Relaxed point defects in BaHgSe2 (Cmc21)

Each is one defect in a periodic cell, named by the atoms that it adds and removes. Nearby atoms may have rearranged, and its site needn't be the most stable one. Unless it was free, the lattice is the bulk crystal's, which may come from another functional.

Se in place of one Ba atom (Ba11Hg12Se25, charge +1, atomic moments summing to 0.7 μB), relaxed in r2SCAN:
48
Lattice="-6.7235 -7.8735 7.4079 -6.7235 7.8735 7.4079 -6.7235 -7.8735 -7.4079" pbc="T T T"
Se -8.446 -8.674 -3.198
Se -9.016 -4.25 -2.809
Se -4.504 -4.122 -2.825
Ba -6.694 -6.162 -1.38
Hg -8.76 -10.196 -1.232
Ba -11.35 -6.006 -1.247
Hg -2.216 -2.302 -1.196
Hg -6.754 -2.132 -1.219
Hg -11.447 -2.124 -0.976
Se -13.533 -7.55 0.724
Se -9.027 -7.422 0.693
Se -6.786 -3.613 0.782
Se -6.716 0.509 0.818
Se -2.287 0.451 0.83
Se -13.474 -11.533 0.868
Se -11.164 0.5 0.874
Se -11.49 -3.522 1.091
Hg -13.589 -5.578 2.195
Ba -4.45 -1.684 2.288
Ba -11.236 -9.501 2.36
Hg -8.967 -5.629 2.435
Ba -8.98 -1.625 2.387
Hg -2.324 2.241 2.533
Hg -11.215 2.318 2.545
Hg -6.744 2.29 2.542
Se -13.521 -2.113 2.809
Se -13.418 -4.027 4.184
Se -13.467 -8.164 4.499
Se -8.942 -4.237 4.492
Se -11.208 -0.474 4.54
Se -6.595 -0.452 4.501
Se -8.979 -8.314 4.556
Se -4.433 -4.148 4.605
Se -6.812 3.738 4.565
Ba -8.995 1.626 5.984
Ba -15.77 -6.228 6.139
Ba -11.132 -6.202 6.108
Ba -6.731 -6.23 6.157
Hg -6.658 -2.285 6.196
Hg -11.141 -2.174 6.325
Se -9.01 4.115 8.243
Se -11.242 -3.669 8.285
Se -15.683 -3.625 8.255
Se -11.22 0.488 8.273
Ba -9.003 -1.69 9.839
Ba -13.478 -1.603 9.783
Hg -11.205 2.281 9.991
Se -11.252 -0.47 12.007

Se in place of one Ba atom (Ba11Hg12Se25, charge -1, atomic moments summing to 0.6 μB), relaxed in r2SCAN:
48
Lattice="-6.7235 -7.8735 7.4079 -6.7235 7.8735 7.4079 -6.7235 -7.8735 -7.4079" pbc="T T T"
Se -8.983 -4.185 -2.858
Se -9.001 -8.23 -2.803
Se -4.464 -4.183 -2.849
Ba -6.73 -6.207 -1.39
Ba -11.234 -6.243 -1.347
Hg -2.492 -2.171 -1.27
Hg -10.901 -2.14 -1.283
Hg -8.942 -10.105 -1.191
Hg -6.719 -2.26 -1.108
Se -13.396 -3.557 0.471
Se -10.806 -3.658 0.698
Se -11.1 0.491 0.802
Se -2.361 0.494 0.791
Se -13.45 -11.544 0.897
Se -8.954 -7.322 0.859
Se -6.717 -3.647 0.947
Se -6.728 0.46 0.862
Se -13.454 -7.41 0.959
Ba -11.209 -9.524 2.352
Ba -9.029 -1.535 2.482
Ba -4.415 -1.539 2.472
Hg -11.133 2.264 2.514
Hg -2.313 2.26 2.508
Hg -6.736 2.361 2.478
Hg -8.851 -5.565 2.616
Hg -13.464 -5.578 2.692
Se -8.985 -8.236 4.478
Se -13.453 -8.375 4.557
Se -11.176 -0.357 4.604
Se -6.722 -0.426 4.575
Se -6.726 3.766 4.555
Se -13.46 -4.13 4.705
Se -8.916 -4.144 4.658
Se -4.534 -4.138 4.658
Ba -15.669 -6.172 6.081
Ba -11.245 -6.168 6.075
Ba -8.945 1.635 6.065
Ba -6.729 -6.277 6.225
Hg -6.719 -2.316 6.207
Hg -11.231 -2.214 6.232
Se -9.286 4.21 8.14
Se -15.657 -3.636 8.293
Se -11.247 -3.635 8.291
Se -11.227 0.556 8.266
Ba -13.456 -1.577 9.733
Ba -8.975 -1.649 9.753
Hg -11.321 2.331 10.01
Se -11.19 -0.345 11.873

Se in place of one Ba atom (Ba11Hg12Se25, charge -3, atomic moments summing to 0.7 μB), loosely relaxed in r2SCAN:
48
Lattice="-6.7235 -7.8735 7.4079 -6.7235 7.8735 7.4079 -6.7235 -7.8735 -7.4079" pbc="T T T"
Hg -8.98 -5.618 -4.834
Se -4.441 -4.214 -2.948
Se -8.943 -8.179 -2.779
Se -8.927 -4.186 -2.813
Ba -6.639 -6.174 -1.303
Hg -8.802 -10.12 -1.241
Ba -11.174 -6.172 -1.239
Hg -6.75 -2.251 -1.162
Hg -2.629 -2.034 -1.087
Hg -11.868 -2.218 -0.907
Se -3.542 -3.741 0.548
Se -6.683 0.34 0.733
Se -11.028 0.489 0.709
Se -2.346 0.534 0.805
Se -13.424 -11.523 0.895
Se -8.823 -7.428 0.912
Se -6.864 -3.608 0.927
Se -10.623 -3.844 0.957
Se -13.343 -7.267 1.054
Ba -11.142 -9.518 2.305
Hg -12.878 -4.937 2.286
Hg -6.572 2.315 2.257
Ba -9.05 -1.513 2.497
Ba -4.421 -1.49 2.539
Hg -11.145 2.185 2.487
Hg -8.878 -5.523 2.564
Se -6.644 3.579 4.387
Se -13.389 -8.392 4.465
Se -8.963 -8.256 4.501
Se -6.718 -0.381 4.603
Se -8.855 -4.156 4.692
Se -4.501 -4.17 4.709
Se -13.345 -4.123 4.699
Se -11.064 -0.265 4.714
Ba -15.59 -6.22 5.984
Ba -11.2 -6.213 6.011
Hg -11.326 -2.386 6.033
Ba -6.702 -6.297 6.191
Hg -6.754 -2.256 6.237
Ba -8.826 1.815 6.204
Se -7.232 4.602 7.658
Se -15.576 -3.682 8.217
Se -11.19 -3.656 8.24
Se -11.169 0.448 8.375
Ba -13.381 -1.674 9.815
Ba -8.943 -1.669 9.796
Hg -11.268 2.169 10.161
Se -11.182 -0.564 12.076

Se in place of one Hg atom (Ba12Hg11Se25, charge +2), loosely relaxed in r2SCAN:
48
Lattice="-6.7235 -7.8735 7.4079 -6.7235 7.8735 7.4079 -6.7235 -7.8735 -7.4079" pbc="T T T"
Se -8.989 -8.318 -2.874
Se -9.118 -4.144 -2.897
Se -4.32 -4.143 -2.895
Se -6.73 -2.927 -2.067
Ba -6.728 -6.414 -1.388
Ba -11.246 -6.244 -1.29
Hg -9.011 -10.149 -1.189
Hg -11.212 -2.218 -1.113
Hg -2.228 -2.216 -1.112
Se -6.732 -3.331 0.213
Se -8.925 -7.363 0.844
Se -6.726 0.424 0.818
Se -13.446 -7.412 0.878
Se -11.167 -3.685 0.892
Se -11.255 0.444 0.856
Se -2.195 0.443 0.856
Se -13.447 -11.562 0.958
Ba -11.147 -9.444 2.28
Hg -2.157 2.434 2.344
Ba -13.451 -1.703 2.405
Ba -8.987 -1.602 2.365
Ba -4.469 -1.603 2.366
Hg -11.278 2.41 2.37
Hg -6.721 2.216 2.531
Hg -13.443 -5.607 2.578
Hg -8.984 -5.616 2.598
Se -8.985 -8.323 4.546
Se -11.184 -0.447 4.537
Se -13.444 -4.248 4.647
Se -8.946 -4.141 4.585
Se -4.5 -4.142 4.584
Se -6.727 -0.498 4.574
Se -6.718 3.65 4.556
Se -13.451 -8.513 4.681
Ba -6.727 -6.234 6.052
Ba -8.929 1.631 6.119
Ba -15.737 -6.192 6.153
Ba -11.164 -6.198 6.153
Hg -11.154 -2.283 6.218
Hg -6.729 -2.335 6.247
Se -11.248 0.511 8.25
Se -15.711 -3.666 8.29
Se -11.178 -3.672 8.292
Se -9.002 4.189 8.3
Ba -9.03 -1.565 9.689
Ba -13.449 -1.682 9.813
Hg -11.187 2.255 10.007
Se -11.186 -0.448 11.956

Se in place of one Hg atom (Ba12Hg11Se25, charge +1, atomic moments summing to 0.6 μB), loosely relaxed in r2SCAN:
48
Lattice="-6.7235 -7.8735 7.4079 -6.7235 7.8735 7.4079 -6.7235 -7.8735 -7.4079" pbc="T T T"
Se -9.084 -4.256 -2.954
Se -8.939 -8.314 -2.88
Se -4.404 -4.245 -2.937
Se -6.829 -2.67 -1.719
Ba -6.724 -6.276 -1.412
Ba -11.232 -6.234 -1.316
Hg -8.964 -10.142 -1.197
Hg -11.179 -2.277 -1.188
Hg -2.262 -2.282 -1.191
Se -6.694 -3.287 0.532
Se -8.937 -7.375 0.821
Se -11.244 0.391 0.775
Se -2.19 0.383 0.766
Se -13.449 -11.586 0.89
Se -13.448 -7.45 0.879
Se -11.149 -3.695 0.862
Se -6.721 0.52 0.879
Ba -11.184 -9.531 2.333
Ba -13.445 -1.718 2.352
Ba -8.996 -1.582 2.366
Ba -4.443 -1.57 2.373
Hg -11.186 2.247 2.41
Hg -2.247 2.261 2.376
Hg -13.442 -5.637 2.567
Hg -8.997 -5.614 2.561
Hg -6.723 2.305 2.591
Se -8.997 -8.334 4.515
Se -11.224 -0.449 4.528
Se -13.442 -4.231 4.605
Se -8.953 -4.151 4.559
Se -4.488 -4.147 4.556
Se -6.726 -0.474 4.558
Se -6.724 3.722 4.631
Se -13.43 -8.346 4.756
Ba -6.721 -6.225 6.019
Ba -15.726 -6.18 6.141
Ba -11.163 -6.181 6.145
Ba -8.951 1.648 6.087
Hg -11.195 -2.275 6.213
Hg -6.729 -2.297 6.246
Se -11.235 0.498 8.228
Se -15.696 -3.655 8.278
Se -11.19 -3.657 8.284
Se -9.012 4.181 8.274
Ba -8.993 -1.646 9.736
Ba -13.449 -1.652 9.787
Hg -11.172 2.264 9.965
Se -11.169 -0.458 11.924

Ba in place of one Se atom (Ba13Hg12Se23, charge +2), loosely relaxed in r2SCAN:
48
Lattice="-6.7235 -7.8735 7.4079 -6.7235 7.8735 7.4079 -6.7235 -7.8735 -7.4079" pbc="T T T"
Ba -6.72 -6.1 -4.532
Se -8.993 -4.235 -3.126
Se -4.447 -4.233 -3.128
Se -8.831 -8.164 -2.965
Hg -9.075 -10.351 -1.724
Ba -11.219 -6.233 -1.392
Hg -11.103 -2.292 -1.271
Hg -2.341 -2.309 -1.282
Hg -6.72 -2.171 -1.036
Ba -6.731 -6.13 -0.931
Se -11.257 0.67 0.729
Se -2.188 0.67 0.729
Se -13.45 -7.452 0.79
Se -11.087 -3.656 0.823
Se -6.726 0.555 0.787
Se -9.025 -7.366 0.868
Se -6.719 -3.571 1.02
Ba -13.453 -1.913 2.2
Ba -11.181 -9.412 2.303
Hg -9.139 -5.41 2.421
Ba -8.95 -1.454 2.425
Ba -4.504 -1.45 2.423
Hg -13.45 -5.679 2.508
Hg -6.728 2.03 2.822
Se -11.341 -0.296 4.442
Se -13.448 -8.395 4.521
Se -9 -8.318 4.475
Se -13.446 -4.193 4.525
Se -9.014 -4.09 4.563
Se -4.43 -4.089 4.559
Se -6.724 -0.415 4.627
Se -6.729 3.78 4.623
Hg -11.093 -2.471 5.7
Ba -6.725 -6.193 5.774
Ba -15.68 -6.259 5.995
Ba -11.219 -6.26 5.998
Ba -8.963 1.632 6.016
Hg -6.723 -2.612 6.726
Se -15.516 -3.473 8.046
Se -11.378 -3.476 8.055
Se -9.083 4.213 8.231
Se -11.154 0.502 8.276
Hg -17.045 -5.128 9.389
Hg -9.843 -5.131 9.394
Ba -8.997 -1.543 9.713
Ba -13.453 -1.6 9.797
Hg -11.03 2.465 9.821
Se -11.174 -0.442 11.879

Ba in place of one Se atom (Ba13Hg12Se23, charge +4), loosely relaxed in r2SCAN:
48
Lattice="-6.7235 -7.8735 7.4079 -6.7235 7.8735 7.4079 -6.7235 -7.8735 -7.4079" pbc="T T T"
Se -8.966 -8.271 -2.954
Se -8.913 -4.133 -3.045
Se -4.641 -4.08 -3.019
Ba -6.737 -6.209 -1.335
Hg -9.152 -10.05 -1.227
Ba -11.204 -6.232 -1.214
Hg -11.16 -2.367 -1.128
Hg -2.28 -2.36 -1.139
Hg -6.732 -2.238 -1.042
Se -11.399 0.68 0.749
Se -13.446 -7.494 0.838
Se -8.851 -7.44 0.825
Se -6.698 0.627 0.758
Se -2.137 0.635 0.791
Se -11.128 -3.712 0.961
Se -6.742 -3.637 1.009
Ba -13.693 -12.4 1.649
Ba -4.443 -1.5 2.226
Ba -9.023 -1.439 2.235
Hg -8.828 -5.446 2.303
Ba -13.451 -1.734 2.353
Ba -11.042 -9.199 2.458
Hg -13.44 -5.666 2.556
Hg -10.756 2.105 2.689
Hg -6.695 2.2 2.667
Hg -2.946 1.947 2.793
Se -8.968 -4.162 4.491
Se -4.484 -4.157 4.528
Se -11.216 -0.369 4.457
Se -6.722 -0.325 4.535
Se -13.425 -8.379 4.615
Se -8.906 -8.446 4.553
Se -13.45 -4.193 4.566
Se -6.706 3.671 4.65
Hg -6.731 -2.809 4.769
Ba -6.738 -6.49 5.6
Ba -11.196 -6.159 6.032
Ba -15.689 -6.162 6.062
Ba -8.981 1.66 6.136
Hg -10.854 -2.121 6.178
Se -16.041 -3.596 8.21
Se -10.471 -3.571 8.163
Se -11.305 0.477 8.224
Se -9.025 4.148 8.347
Ba -13.401 -1.859 9.657
Hg -11.338 2.436 9.748
Ba -9.104 -1.202 9.92
Se -11.265 -0.552 12.001

Ba in place of one Se atom (Ba13Hg12Se23, charge -2), relaxed in r2SCAN:
48
Lattice="-6.7235 -7.8735 7.4079 -6.7235 7.8735 7.4079 -6.7235 -7.8735 -7.4079" pbc="T T T"
Se -8.863 -8.184 -3.008
Se -8.728 -4.113 -2.971
Se -4.656 -4.073 -2.916
Hg -6.721 -2.656 -1.6
Ba -11.186 -6.156 -1.394
Hg -9.013 -10.017 -1.334
Hg -2.382 -2.341 -1.286
Ba -6.727 -6.192 -1.184
Hg -11.116 -2.276 -1.231
Se -6.727 0.455 0.75
Se -11.414 0.568 0.701
Se -2.01 0.623 0.73
Se -13.447 -7.364 0.77
Se -8.965 -7.384 0.839
Se -11.088 -3.641 0.865
Se -6.73 -3.607 0.942
Ba -13.38 -13.083 2.122
Ba -13.461 -1.699 2.174
Hg -8.842 -5.304 2.289
Hg -4.594 -5.284 2.268
Ba -11.206 -9.311 2.386
Ba -8.927 -1.463 2.398
Ba -4.532 -1.461 2.4
Hg -13.451 -5.691 2.618
Hg -9.656 2.01 2.685
Hg -3.733 2.024 2.678
Hg -6.675 1.86 2.921
Se -8.971 -8.372 4.421
Se -11.326 -0.299 4.387
Se -8.97 -4.135 4.535
Se -4.48 -4.135 4.532
Se -13.454 -8.193 4.579
Se -13.45 -4.149 4.567
Se -6.745 3.779 4.692
Se -6.722 -0.516 4.76
Ba -6.724 -6.338 5.639
Ba -8.99 1.687 6.022
Ba -15.753 -6.197 6.091
Ba -11.148 -6.193 6.101
Hg -11.202 -2.125 6.075
Hg -6.719 -2.721 6.753
Se -15.923 -3.54 8.134
Se -11.012 -3.532 8.126
Se -11.215 0.482 8.257
Se -9.098 4.233 8.272
Ba -13.463 -1.824 9.673
Ba -8.967 -1.465 9.783
Se -11.21 -0.518 11.807

Ba in place of one Se atom (Ba13Hg12Se23, charge +3, atomic moments summing to 0.5 μB), loosely relaxed in r2SCAN:
48
Lattice="-6.7235 -7.8735 7.4079 -6.7235 7.8735 7.4079 -6.7235 -7.8735 -7.4079" pbc="T T T"
Ba -6.72 -6.181 -4.472
Se -8.959 -4.227 -3.099
Se -4.484 -4.227 -3.098
Se -8.846 -8.191 -2.944
Hg -9.008 -10.268 -1.559
Ba -11.202 -6.205 -1.375
Hg -11.081 -2.267 -1.247
Hg -2.367 -2.268 -1.246
Hg -6.72 -2.211 -1.039
Ba -6.73 -6.104 -0.882
Se -11.256 0.658 0.749
Se -2.19 0.655 0.748
Se -13.45 -7.543 0.755
Se -11.07 -3.678 0.816
Se -6.725 0.563 0.809
Se -9.024 -7.363 0.888
Se -6.719 -3.555 1.062
Ba -13.451 -1.975 2.216
Ba -11.153 -9.405 2.338
Ba -9.002 -1.464 2.366
Ba -4.449 -1.46 2.367
Hg -13.448 -5.775 2.494
Hg -9.074 -5.409 2.457
Hg -6.724 2.273 2.623
Se -13.449 -8.427 4.532
Se -9.016 -8.307 4.484
Se -13.447 -4.26 4.492
Se -11.322 -0.323 4.462
Se -6.724 -0.331 4.518
Se -9.001 -4.068 4.611
Se -4.443 -4.069 4.608
Se -6.725 3.78 4.599
Ba -6.727 -6.285 5.772
Hg -6.718 -2.574 5.922
Hg -11.159 -2.386 5.864
Ba -15.674 -6.264 5.99
Ba -11.229 -6.263 5.991
Ba -8.979 1.665 6.031
Se -15.498 -3.516 8.122
Se -11.398 -3.519 8.128
Se -9.098 4.194 8.225
Se -11.154 0.509 8.293
Hg -17.053 -5.172 9.463
Hg -9.834 -5.175 9.462
Ba -9.031 -1.53 9.749
Ba -13.454 -1.538 9.816
Hg -11.095 2.472 9.852
Se -11.162 -0.434 11.891

Ba in place of one Se atom (Ba13Hg12Se23, charge +1, atomic moments summing to 0.6 μB), relaxed in r2SCAN:
48
Lattice="-6.7235 -7.8735 7.4079 -6.7235 7.8735 7.4079 -6.7235 -7.8735 -7.4079" pbc="T T T"
Ba -6.835 -5.973 -4.632
Se -4.488 -4.193 -3.185
Se -8.819 -8.165 -2.959
Se -8.923 -4.183 -2.964
Hg -9.033 -10.409 -1.798
Ba -11.199 -6.218 -1.357
Hg -11.077 -2.343 -1.31
Hg -2.304 -2.229 -1.237
Hg -6.74 -2.176 -1.083
Ba -6.712 -6.108 -0.975
Se -2.187 0.645 0.724
Se -11.285 0.672 0.715
Se -13.476 -7.441 0.767
Se -11.083 -3.642 0.838
Se -6.769 0.516 0.752
Se -8.968 -7.374 0.857
Se -6.689 -3.564 0.993
Ba -13.45 -1.871 2.173
Ba -11.164 -9.378 2.276
Hg -9.057 -5.431 2.433
Ba -8.94 -1.482 2.42
Ba -4.488 -1.415 2.384
Hg -13.513 -5.666 2.487
Hg -3.583 2.277 2.507
Hg -6.532 1.944 2.855
Se -8.976 -8.327 4.435
Se -11.355 -0.239 4.353
Se -13.43 -8.364 4.495
Se -13.484 -4.184 4.501
Se -9.03 -4.083 4.542
Se -4.447 -4.091 4.533
Se -6.714 -0.433 4.635
Se -6.725 3.776 4.621
Ba -6.753 -6.207 5.74
Ba -8.953 1.68 5.948
Ba -15.691 -6.276 5.979
Ba -11.203 -6.18 6.032
Hg -11.204 -2.132 5.971
Hg -6.694 -2.633 6.722
Se -15.534 -3.482 8.016
Se -11.169 -3.501 8.055
Se -11.117 0.505 8.25
Se -9.07 4.209 8.212
Hg -17.079 -5.124 9.361
Ba -13.401 -1.681 9.742
Ba -8.976 -1.605 9.721
Hg -11.031 2.467 9.797
Se -11.17 -0.462 11.854

Ba in place of one Se atom (Ba13Hg12Se23, charge -1, atomic moments summing to 0.6 μB), loosely relaxed in r2SCAN:
48
Lattice="-6.7235 -7.8735 7.4079 -6.7235 7.8735 7.4079 -6.7235 -7.8735 -7.4079" pbc="T T T"
Se -8.684 -4.205 -3.15
Se -8.921 -8.188 -2.976
Se -4.611 -3.992 -2.793
Ba -11.2 -6.132 -1.364
Hg -6.507 -2.465 -1.35
Hg -9.191 -10.051 -1.349
Hg -2.447 -2.395 -1.306
Ba -6.744 -6.167 -1.206
Hg -11.191 -2.178 -1.156
Se -11.396 0.428 0.627
Se -8.988 -7.367 0.831
Se -13.465 -7.343 0.795
Se -6.671 0.447 0.763
Se -2.008 0.744 0.788
Se -11.129 -3.645 0.872
Se -6.755 -3.626 0.95
Ba -13.062 -13.049 2.098
Ba -13.483 -1.694 2.222
Ba -11.225 -9.252 2.411
Hg -8.975 -5.4 2.393
Ba -8.949 -1.487 2.394
Ba -4.547 -1.521 2.436
Hg -13.485 -5.626 2.596
Hg -3.442 2.152 2.588
Hg -9.51 2.003 2.675
Hg -6.458 1.882 2.878
Se -11.345 -0.271 4.369
Se -8.977 -8.362 4.469
Se -4.477 -4.175 4.508
Se -8.993 -4.119 4.547
Se -13.516 -8.263 4.569
Se -13.485 -4.148 4.596
Se -6.721 3.745 4.636
Se -6.706 -0.505 4.75
Ba -6.715 -6.337 5.622
Hg -11.301 -2.155 6.004
Ba -8.992 1.668 6.032
Ba -15.766 -6.234 6.079
Ba -11.171 -6.185 6.079
Hg -6.681 -2.673 6.765
Se -16.109 -3.562 8.132
Se -11.156 -3.533 8.087
Se -11.241 0.454 8.216
Se -9.083 4.232 8.289
Ba -13.536 -1.826 9.653
Ba -9.01 -1.526 9.708
Hg -11.237 2.503 9.687
Se -11.237 -0.561 11.753

Hg in place of one Se atom (Ba12Hg13Se23, charge +2), relaxed in r2SCAN:
48
Lattice="-6.7235 -7.8735 7.4079 -6.7235 7.8735 7.4079 -6.7235 -7.8735 -7.4079" pbc="T T T"
Hg -8.934 -5.599 -4.809
Se -8.948 -8.297 -2.905
Se -8.934 -4.147 -2.8
Se -4.51 -4.145 -2.8
Ba -11.191 -6.244 -1.278
Ba -6.725 -6.245 -1.325
Hg -9.033 -10.047 -1.153
Hg -11.13 -2.333 -1.153
Hg -2.316 -2.33 -1.154
Hg -6.722 -2.348 -1.147
Hg -13.482 -11.619 0.715
Se -13.449 -7.554 0.816
Se -6.724 0.545 0.787
Se -11.289 0.569 0.804
Se -2.159 0.568 0.803
Se -8.917 -7.446 0.867
Se -11.139 -3.702 0.928
Se -6.723 -3.659 1.001
Hg -8.832 -5.425 2.325
Ba -9.01 -1.474 2.294
Ba -4.443 -1.476 2.296
Ba -13.45 -1.702 2.356
Ba -11.149 -9.41 2.468
Hg -13.447 -5.754 2.539
Hg -6.72 2.232 2.604
Hg -11.236 2.278 2.597
Se -13.446 -4.246 4.512
Se -11.224 -0.423 4.501
Se -13.446 -8.36 4.612
Se -8.967 -8.382 4.558
Se -8.967 -4.196 4.554
Se -4.481 -4.192 4.555
Se -6.724 -0.353 4.55
Se -6.721 3.652 4.636
Hg -6.728 -2.841 4.924
Ba -6.722 -6.477 5.86
Ba -15.679 -6.189 6.076
Ba -11.221 -6.189 6.077
Ba -8.986 1.631 6.128
Hg -11.129 -2.17 6.255
Se -15.862 -3.646 8.246
Se -11.021 -3.645 8.243
Se -11.255 0.431 8.276
Se -9.03 4.174 8.334
Hg -11.337 2.449 9.737
Ba -13.448 -1.774 9.761
Ba -9.032 -1.53 9.885
Se -11.21 -0.509 11.971

Hg in place of one Se atom (Ba12Hg13Se23, charge -2), relaxed in r2SCAN:
48
Lattice="-6.7235 -7.8735 7.4079 -6.7235 7.8735 7.4079 -6.7235 -7.8735 -7.4079" pbc="T T T"
Hg -8.966 -5.63 -4.905
Se -9.004 -8.217 -2.971
Se -9.005 -4.164 -2.884
Se -4.563 -4.027 -2.701
Ba -11.281 -6.15 -1.383
Hg -2.517 -2.537 -1.395
Hg -9.162 -10.092 -1.334
Ba -6.746 -6.177 -1.346
Hg -6.488 -2.417 -1.288
Hg -11.254 -2.102 -1.09
Se -11.392 0.441 0.716
Se -6.695 0.513 0.74
Se -2.269 0.504 0.719
Se -13.47 -7.426 0.83
Se -8.996 -7.397 0.793
Se -6.775 -3.665 0.927
Se -11.198 -3.644 0.881
Hg -12.822 -12.603 1.769
Ba -13.494 -1.614 2.264
Ba -11.219 -9.448 2.401
Hg -8.983 -5.508 2.432
Ba -8.969 -1.501 2.355
Ba -4.588 -1.535 2.369
Hg -13.55 -5.595 2.521
Hg -9.892 1.98 2.727
Hg -6.985 1.908 2.888
Se -13.5 -8.312 4.54
Se -8.989 -8.347 4.508
Se -8.977 -4.152 4.53
Se -4.508 -4.171 4.516
Se -11.305 -0.413 4.478
Se -13.526 -4.155 4.554
Se -6.742 -0.381 4.6
Se -6.747 3.782 4.658
Ba -6.737 -6.286 5.857
Ba -11.247 -6.183 5.997
Ba -15.768 -6.248 6.085
Ba -9 1.639 6.079
Hg -11.179 -2.223 6.168
Hg -6.614 -2.636 6.55
Se -15.883 -3.611 8.142
Se -11.073 -3.657 8.194
Se -11.248 0.431 8.225
Se -9.047 4.221 8.331
Ba -13.49 -1.795 9.708
Ba -8.971 -1.625 9.746
Hg -11.152 2.475 9.711
Se -11.234 -0.498 11.797

Hg in place of one Se atom (Ba12Hg13Se23, charge +1, atomic moments summing to 0.5 μB), loosely relaxed in r2SCAN:
48
Lattice="-6.7235 -7.8735 7.4079 -6.7235 7.8735 7.4079 -6.7235 -7.8735 -7.4079" pbc="T T T"
Hg -8.895 -5.56 -4.833
Se -8.955 -8.304 -2.934
Se -8.963 -4.157 -2.773
Se -4.484 -4.157 -2.779
Ba -11.213 -6.269 -1.314
Ba -6.727 -6.258 -1.328
Hg -9.076 -10.073 -1.198
Hg -6.723 -2.363 -1.19
Hg -11.154 -2.34 -1.192
Hg -2.293 -2.337 -1.193
Se -13.45 -7.554 0.813
Se -8.939 -7.461 0.835
Se -6.725 0.544 0.773
Se -11.296 0.577 0.792
Se -2.152 0.578 0.793
Hg -13.466 -11.694 0.927
Se -11.16 -3.703 0.897
Se -6.723 -3.702 0.933
Hg -8.924 -5.448 2.325
Ba -13.451 -1.683 2.327
Ba -8.967 -1.544 2.322
Ba -4.487 -1.542 2.321
Ba -11.156 -9.419 2.466
Hg -13.447 -5.735 2.52
Hg -6.722 2.191 2.629
Hg -11.273 2.31 2.574
Se -8.957 -8.366 4.537
Se -13.447 -4.23 4.497
Se -8.955 -4.165 4.505
Se -4.489 -4.162 4.506
Se -11.218 -0.431 4.474
Se -6.724 -0.368 4.499
Se -13.446 -8.338 4.603
Se -6.723 3.679 4.62
Hg -6.722 -2.72 5.633
Ba -6.724 -6.37 5.814
Ba -15.703 -6.163 6.055
Ba -11.196 -6.163 6.055
Ba -8.966 1.605 6.093
Hg -11.089 -2.197 6.212
Se -15.868 -3.639 8.234
Se -11.019 -3.638 8.234
Se -11.233 0.415 8.245
Se -9.009 4.173 8.303
Ba -13.45 -1.761 9.733
Hg -11.244 2.429 9.733
Ba -9.023 -1.541 9.882
Se -11.22 -0.494 11.947

Hg in place of one Se atom (Ba12Hg13Se23, charge -1, atomic moments summing to 0.6 μB), relaxed in r2SCAN:
48
Lattice="-6.7235 -7.8735 7.4079 -6.7235 7.8735 7.4079 -6.7235 -7.8735 -7.4079" pbc="T T T"
Hg -9.022 -5.654 -4.851
Se -9.01 -8.243 -2.949
Se -9.028 -4.176 -2.838
Se -4.474 -4.099 -2.764
Ba -11.295 -6.189 -1.375
Ba -6.734 -6.196 -1.365
Hg -2.412 -2.543 -1.403
Hg -9.174 -10.148 -1.339
Hg -6.593 -2.33 -1.203
Hg -11.254 -2.18 -1.132
Se -6.768 0.5 0.737
Se -2.254 0.511 0.744
Se -8.978 -7.404 0.777
Se -11.299 0.523 0.793
Se -13.461 -7.459 0.856
Se -11.225 -3.651 0.873
Se -6.721 -3.696 0.896
Hg -13.041 -12.391 1.687
Ba -13.494 -1.62 2.291
Ba -11.162 -9.44 2.376
Ba -8.966 -1.565 2.358
Ba -4.576 -1.536 2.366
Hg -13.535 -5.599 2.518
Hg -8.986 -5.586 2.476
Hg -10.203 2.126 2.68
Hg -7.107 1.943 2.823
Se -13.449 -8.356 4.519
Se -8.965 -8.336 4.529
Se -13.507 -4.156 4.55
Se -8.967 -4.179 4.527
Se -4.492 -4.169 4.494
Se -11.274 -0.426 4.471
Se -6.773 -0.365 4.558
Se -6.804 3.751 4.626
Ba -6.725 -6.248 5.881
Ba -15.744 -6.228 6.046
Ba -11.24 -6.181 6.027
Ba -8.986 1.598 6.111
Hg -11.165 -2.219 6.184
Hg -6.417 -2.542 6.492
Se -11.074 -3.659 8.206
Se -15.819 -3.635 8.17
Se -11.237 0.41 8.233
Se -9.028 4.212 8.316
Ba -13.472 -1.768 9.712
Hg -11.091 2.467 9.694
Ba -8.983 -1.634 9.776
Se -11.236 -0.482 11.857
